Relaxed surfaces of BiNaSn2Te4 (P4/mmm)

Miller indices refer to the conventional cell with roughly a = 6.3 Å, c = 6.3 Å. A slab's termination, or an adsorbate's site, needn't be the most stable one. Unless it was free, the lattice is the bulk crystal's, which may come from another functional.

A (100) slab (2 Bi, 2 Na, 4 Sn and 8 Te atoms), relaxed in r2SCAN+rVV10 with the first 8 atoms held:
16
Lattice="6.2925 0 0 0 6.3158 0 0 0 24.2587" pbc="T T F"
Te 0 0 10.556
Na 3.146 0 10.556
Sn 0 3.158 10.556
Te 3.146 3.158 10.556
Bi 0 0 13.702
Te 3.146 0 13.702
Te 0 3.158 13.702
Sn 3.146 3.158 13.702
Te 3.146 0 7.232
Te 0 3.158 7.374
Bi 0 0 7.643
Sn 3.146 3.158 7.664
Te 0 0 16.672
Sn 0 3.158 16.692
Te 3.146 3.158 16.692
Na 3.146 0 16.834

A (001) slab (2 Bi, 2 Na, 4 Sn and 8 Te atoms), relaxed in r2SCAN+rVV10 with the first 8 atoms held:
16
Lattice="6.2925 0 0 0 6.2925 0 0 0 24.2937" pbc="T T F"
Te 0 0 10.568
Sn 3.146 0 10.568
Sn 0 3.146 10.568
Te 3.146 3.146 10.568
Bi 0 0 13.726
Te 3.146 0 13.726
Te 0 3.146 13.726
Na 3.146 3.146 13.726
Na 3.146 3.146 7.433
Te 3.146 0 7.497
Te 0 3.146 7.497
Bi 0 0 7.619
Sn 3.146 0 16.666
Sn 0 3.146 16.666
Te 0 0 16.781
Te 3.146 3.146 17.045

A (210) slab (4 Bi, 4 Na, 8 Sn and 16 Te atoms), relaxed in r2SCAN+rVV10 with the first 12 atoms held:
32
Lattice="6.3158 0 0 0 14.0704 0 0 0 26.0763" pbc="T T F"
Te 0 5.628 11.631
Sn 3.158 5.628 11.631
Na 0 12.663 11.631
Te 3.158 12.663 11.631
Bi 0 2.814 13.038
Te 3.158 2.814 13.038
Te 0 9.849 13.038
Sn 3.158 9.849 13.038
Te 0 0 14.445
Sn 3.158 0 14.445
Na 0 7.035 14.445
Te 3.158 7.035 14.445
Te 3.158 14.061 7.29
Bi 0 13.842 7.634
Te 0 11.118 8.581
Na 0 4.314 8.785
Te 3.158 4.386 8.869
Sn 3.158 11.476 8.993
Sn 3.158 1.634 9.813
Te 0 1.399 10.003
Te 3.158 8.434 10.284
Bi 0 8.446 10.571
Te 0 4.116 15.667
Sn 3.158 4.225 15.659
Te 3.158 11.158 16.001
Bi 0 11.116 16.447
Sn 3.158 8.331 17.067
Te 3.158 1.324 17.226
Na 0 1.308 17.282
Te 0 8.383 17.409
Sn 3.158 12.852 18.517
Te 0 12.57 18.917

A (110) slab (3 Bi, 3 Na, 6 Sn and 12 Te atoms), relaxed in r2SCAN+rVV10 with the first 12 atoms held:
24
Lattice="6.3158 0 0 0 8.8989 0 0 0 28.1684" pbc="T T F"
Te 0 2.225 11.859
Sn 3.158 2.225 11.859
Te 0 6.674 11.859
Sn 3.158 6.674 11.859
Bi 0 0 14.084
Te 3.158 0 14.084
Na 0 4.449 14.084
Te 3.158 4.449 14.084
Te 0 2.225 16.309
Sn 3.158 2.225 16.309
Te 0 6.674 16.309
Sn 3.158 6.674 16.309
Te 0 6.519 7.328
Sn 3.158 6.73 7.725
Te 3.158 4.392 9.574
Bi 0 4.764 9.608
Na 0 8.888 9.566
Te 3.158 8.854 9.632
Te 3.158 8.854 18.537
Te 3.158 4.392 18.594
Bi 0 4.764 18.561
Na 0 8.888 18.602
Sn 3.158 6.73 20.444
Te 0 6.519 20.841
